Relaxed point defects in TaW4 (R-3m)

Each is one defect in a periodic cell, named by the atoms that it adds and removes. Nearby atoms may have rearranged, and its site needn't be the most stable one. Unless it was free, the lattice is the bulk crystal's, which may come from another functional.

Cu in place of one Ta atom (CuTa10W44), relaxed in r2SCAN:
55
Lattice="-2.2556 -1.3023 9.2072 -9.0226 2.6046 -4.6036 2.2556 -9.1161 -4.6036" pbc="T T T"
W -6.766 -6.51 -6.44
W -6.765 -3.911 -5.544
Ta -4.518 -5.208 -4.609
Ta -6.771 -1.295 -4.603
W -6.769 -6.514 -3.652
W -2.252 -6.517 -3.672
W -4.504 -2.598 -3.661
W -6.788 1.313 -3.674
W -4.512 -7.81 -2.789
W 0.026 -7.828 -2.81
W -6.77 -3.907 -2.789
W -2.25 -3.907 -2.787
W -9.021 0.03 -2.809
W -4.503 -0.001 -2.783
W -4.504 -5.206 -1.814
W 0.005 -5.216 -1.821
W -6.766 -1.299 -1.815
W -2.23 -1.288 -1.795
W -6.785 -6.522 -0.934
W -2.246 -6.516 -0.943
W -9.024 -2.596 -0.941
W -4.51 -2.603 -0.932
W -0.003 -2.583 -0.928
W -6.771 1.303 -0.944
Ta -4.52 -7.815 0
Ta 0.004 -7.825 -0.001
Ta -6.775 -3.917 0
Ta -2.248 -3.897 0
Ta -9.027 0.011 0.001
Ta -4.503 0.002 0
Cu 0 0 0
W -2.251 -9.116 0.944
W -9.02 -5.23 0.928
W -4.512 -5.21 0.932
W 0.002 -5.218 0.941
W -6.777 -1.297 0.943
W -2.238 -1.292 0.934
W -6.793 -6.526 1.795
W -2.256 -6.515 1.815
W -9.027 -2.597 1.821
W -4.519 -2.608 1.814
W -4.519 -7.812 2.783
W -0.002 -7.844 2.809
W -6.772 -3.907 2.787
W -2.253 -3.906 2.789
W -9.049 0.014 2.81
W -4.511 -0.004 2.789
W -2.234 -9.127 3.674
W -4.519 -5.216 3.661
W -6.771 -1.296 3.672
W -2.253 -1.3 3.652
Ta -2.252 -6.518 4.603
Ta -4.505 -2.605 4.609
W -2.257 -3.903 5.544
W -2.256 -1.304 6.44

Cu in place of one W atom (CuTa11W43), relaxed in r2SCAN:
55
Lattice="-2.2556 -1.3023 9.2072 -9.0226 2.6046 -4.6036 2.2556 -9.1161 -4.6036" pbc="T T T"
W -6.767 -6.513 -6.425
W -6.769 -3.917 -5.531
Ta -4.542 -5.228 -4.596
Ta -6.769 -1.294 -4.609
Cu -6.766 -6.512 -3.661
W -2.262 -6.511 -3.665
W -4.516 -2.614 -3.668
W -6.767 1.307 -3.669
W -4.509 -7.815 -2.793
W 0.003 -7.814 -2.783
W -6.764 -3.9 -2.796
W -2.26 -3.908 -2.796
W -9.024 0.004 -2.785
W -4.518 0.003 -2.786
W -4.532 -5.222 -1.828
W -0.002 -5.215 -1.814
W -6.772 -1.296 -1.81
W -2.264 -1.307 -1.815
W -6.766 -6.509 -0.952
W -2.258 -6.509 -0.941
W -9.022 -2.607 -0.94
W -4.514 -2.604 -0.938
W -0.002 -2.609 -0.938
W -6.779 1.31 -0.925
Ta -4.514 -7.812 -0.003
Ta 0.034 -7.833 0.014
Ta -6.764 -3.911 -0.001
Ta -2.262 -3.914 -0.004
Ta -9.026 0.035 0.015
Ta -4.513 0.004 0.004
W -2.249 -9.112 0.936
W -9.021 -5.212 0.934
W -4.512 -5.208 0.938
W 0 -5.215 0.937
W -6.771 -1.299 0.937
W -2.255 -1.305 0.936
W -6.769 -6.514 1.824
W -2.25 -6.518 1.807
W -9.022 -2.606 1.814
W -4.505 -2.599 1.818
W -4.513 -7.81 2.79
W 0.021 -7.822 2.778
W -6.768 -3.91 2.79
W -2.249 -3.906 2.793
W -9.019 0.023 2.778
W -4.503 0 2.797
W -2.259 -9.117 3.666
W -4.505 -5.208 3.666
W -6.764 -1.303 3.666
W -2.243 -1.298 3.679
Ta -2.249 -6.515 4.599
Ta -4.512 -2.607 4.607
W -2.249 -3.902 5.541
W -2.26 -1.305 6.42
Ta -2.253 -1.3 9.194
